Relaxed surfaces of CoAlNa2O4 (P2/m)

Miller indices refer to the conventional cell with roughly a = 5.0 Å, b = 2.9 Å, c = 5.5 Å, beta = 107.6°. A slab's termination, or an adsorbate's site, needn't be the most stable one. Unless it was free, the lattice is the bulk crystal's, which may come from another functional.

A (10-1) slab (3 Al, 3 Co, 6 Na and 12 O atoms), relaxed in r2SCAN with the first 8 atoms held:
24
Lattice="2.8724 0 0 0 6.1909 0 0 0 25.6413" pbc="T T F"
O 0 6.15 11.607
Na 1.436 1.774 11.752
Al 1.436 4.87 11.752
O 0 3.589 11.898
O 1.436 4.837 13.666
Na 0 0.453 13.85
Co 0 3.548 13.85
O 1.436 2.26 14.035
Na 1.436 4.455 7.315
O 0 2.551 7.385
O 0 0.084 7.669
Al 1.436 1.392 7.699
O 1.436 1.3 9.536
Na 0 3.155 9.625
Co 0 0.001 9.663
O 1.436 4.917 9.823
O 0 3.508 15.807
Al 1.436 2.264 15.954
Na 1.436 5.282 15.966
O 0 0.948 16.062
O 1.436 2.141 17.84
Co 0 0.832 17.921
O 1.436 5.823 18.178
Na 0 3.964 18.295

A (111) slab (5 Al, 5 Co, 10 Na and 20 O atoms), relaxed in r2SCAN:
40
Lattice="5.731 0 0 0.0028 6.201 0 0 0 23.5607" pbc="T T F"
Na 4.309 4.467 7.291
O 2.904 2.587 7.433
O 5.705 2.586 7.422
Na 1.432 4.46 7.369
O 2.905 0.088 7.749
O 5.703 0.099 7.732
Co 1.437 1.384 7.678
Al 4.305 1.416 7.756
O 1.44 1.271 9.524
O 4.282 1.305 9.594
Na 2.867 3.148 9.651
Na 5.731 3.164 9.655
Co 0.003 6.2 9.688
Al 2.877 6.173 9.677
O 1.453 4.912 9.83
O 4.292 4.932 9.837
O 0.018 6.142 11.625
O 2.836 6.163 11.612
Na 1.427 1.771 11.78
Na 4.293 1.771 11.78
Al 1.429 4.871 11.78
Co 4.294 4.871 11.78
O 0.021 3.579 11.949
O 2.84 3.6 11.936
O 1.405 4.83 13.731
O 4.296 4.81 13.724
Na 2.854 0.377 13.905
Na 5.718 0.393 13.909
Co 2.854 3.542 13.873
Al 5.712 3.569 13.884
O 4.304 2.236 13.967
O 1.414 2.271 14.037
Al 4.281 2.125 15.805
O 2.883 3.442 15.829
O 5.681 3.454 15.811
Co 1.418 2.158 15.883
O 2.88 0.955 16.138
O 5.682 0.955 16.127
Na 1.425 5.282 16.192
Na 4.279 5.275 16.27

A (110) slab (10 Al, 10 Co, 20 Na and 40 O atoms), relaxed in r2SCAN:
80
Lattice="5.731 0 0 2.8574 10.609 0 0 0 27.094" pbc="T T F"
Na 5.713 8.08 7.118
Na 4.311 2.828 7.165
O 2.863 4.277 7.992
O 5.74 4.31 7.958
O 4.328 9.582 7.977
O 7.1 9.609 7.958
Co 4.295 5.251 8.72
Co 2.863 10.524 8.688
Al 1.438 5.145 8.755
Al 5.713 10.486 8.777
O 5.78 6.409 9.246
O 1.462 1.053 9.296
O 4.262 1.106 9.268
O 2.823 6.358 9.329
Na 2.833 2.79 9.731
Na 5.766 2.77 9.714
Na 4.26 8.075 9.714
Na 7.215 8.108 9.688
O 4.307 4.59 10.446
O 2.848 9.894 10.434
O 1.441 4.512 10.489
O 5.757 9.831 10.493
Co 1.438 0.372 11.107
Al 4.298 0.398 11.108
Al 2.857 5.695 11.112
Co 5.737 5.693 11.102
O 2.882 1.49 11.742
O 5.72 1.506 11.745
O 7.181 6.797 11.747
O 4.284 6.815 11.753
Na 1.439 3.214 12.318
Na 4.309 3.228 12.288
Na 2.87 8.533 12.294
Na 5.737 8.518 12.304
O 2.897 4.957 12.881
O 5.722 4.979 12.895
O 4.283 10.275 12.91
O 7.193 10.265 12.881
Co 2.879 0.78 13.547
Al 5.745 0.78 13.547
Al 4.308 6.084 13.547
Co 7.174 6.084 13.547
O 1.423 1.904 14.213
O 4.333 1.893 14.184
O 2.894 7.19 14.199
O 5.719 7.211 14.213
Na 5.746 3.636 14.8
Na 2.879 3.651 14.79
Na 4.307 8.941 14.806
Na 7.177 8.955 14.776
O 0.039 0.054 15.349
O 4.332 5.353 15.341
O 7.166 5.371 15.347
O 2.877 0.07 15.352
Al 1.461 1.162 15.986
Co 4.321 1.188 15.987
Co 2.879 6.476 15.992
Al 5.759 6.474 15.982
O 2.859 2.338 16.601
O 4.309 7.579 16.648
O 7.175 7.656 16.605
O 5.768 2.274 16.66
Na 1.401 4.061 17.406
Na 4.356 4.094 17.38
Na 2.85 9.399 17.38
Na 5.783 9.378 17.363
O 1.496 0.453 17.826
O 4.297 0.506 17.798
O 2.836 5.76 17.847
O 5.793 5.811 17.765
Al 2.903 1.683 18.317
Al 7.178 7.024 18.339
Co 5.753 1.645 18.406
Co 4.321 6.918 18.374
O 1.516 2.56 19.135
O 4.288 2.587 19.117
O 2.876 7.859 19.136
O 5.753 7.892 19.102
Na 4.305 9.34 19.929
Na 2.903 4.089 19.976

A (20-1) slab (10 Al, 10 Co, 20 Na and 40 O atoms), relaxed in r2SCAN:
80
Lattice="5.7448 0 0 0 10.6049 0 0 0 27.0692" pbc="T T F"
Na 4.306 2.117 7.111
Na 2.87 7.45 7.208
O 2.899 0.598 7.965
O 5.717 0.616 7.966
O 4.29 5.93 7.967
O 1.45 5.961 8.007
Co 0.005 5.024 8.713
Co 2.864 5.001 8.729
Al 1.427 10.374 8.712
Al 4.316 10.316 8.759
O 2.873 9.089 9.198
O 4.315 3.831 9.307
O 0.006 9.15 9.274
O 1.427 3.88 9.352
Na 0.034 2.149 9.71
Na 2.837 2.149 9.705
Na 1.394 7.434 9.739
Na 4.356 7.415 9.72
O 1.445 0.386 10.45
O 4.301 0.383 10.466
O 2.882 5.667 10.471
O 5.734 5.668 10.47
Al 1.435 4.525 11.109
Al 4.309 4.512 11.097
Co 2.872 9.842 11.093
Co 0.003 9.859 11.102
O 2.872 3.418 11.726
O 5.744 3.419 11.729
O 1.433 8.737 11.753
O 4.313 8.738 11.752
Na 1.435 1.706 12.301
Na 4.31 1.707 12.297
Na 2.876 7.013 12.278
Na 5.742 7.01 12.296
O 1.435 5.268 12.858
O 4.308 5.263 12.855
O 0.002 10.575 12.914
O 2.872 10.57 12.891
Co -0.001 4.153 13.535
Co 2.872 4.153 13.534
Al 1.437 9.455 13.535
Al 4.309 9.457 13.534
O 1.436 3.043 14.214
O 4.308 3.039 14.212
O 0 8.341 14.178
O 2.874 8.336 14.156
Na 0.003 1.294 14.792
Na 2.87 1.297 14.773
Na 1.438 6.6 14.773
Na 4.307 6.6 14.768
O -0.001 4.888 15.344
O 2.872 4.887 15.34
O 1.441 10.173 15.317
O 4.306 10.175 15.316
Al 1.437 3.795 15.973
Al 4.307 3.782 15.96
Co -0.001 9.069 15.976
Co 2.875 9.052 15.968
O 0.01 2.64 16.598
O 2.862 2.638 16.599
O 1.429 7.923 16.603
O 4.318 7.92 16.619
Na 1.484 0.892 17.35
Na 4.267 0.872 17.33
Na 2.906 6.157 17.359
Na 5.709 6.158 17.364
O 4.299 4.426 17.717
O 1.443 4.475 17.762
O 2.878 9.762 17.795
O 0.001 9.822 17.871
Co 5.737 3.305 18.341
Al 1.444 8.596 18.31
Co 2.878 3.283 18.356
Al 4.299 8.537 18.357
O 4.323 2.345 19.062
O 1.417 2.377 19.102
O 0.026 7.708 19.104
O 2.844 7.691 19.104
Na 5.742 0.856 19.861
Na 1.434 6.189 19.958
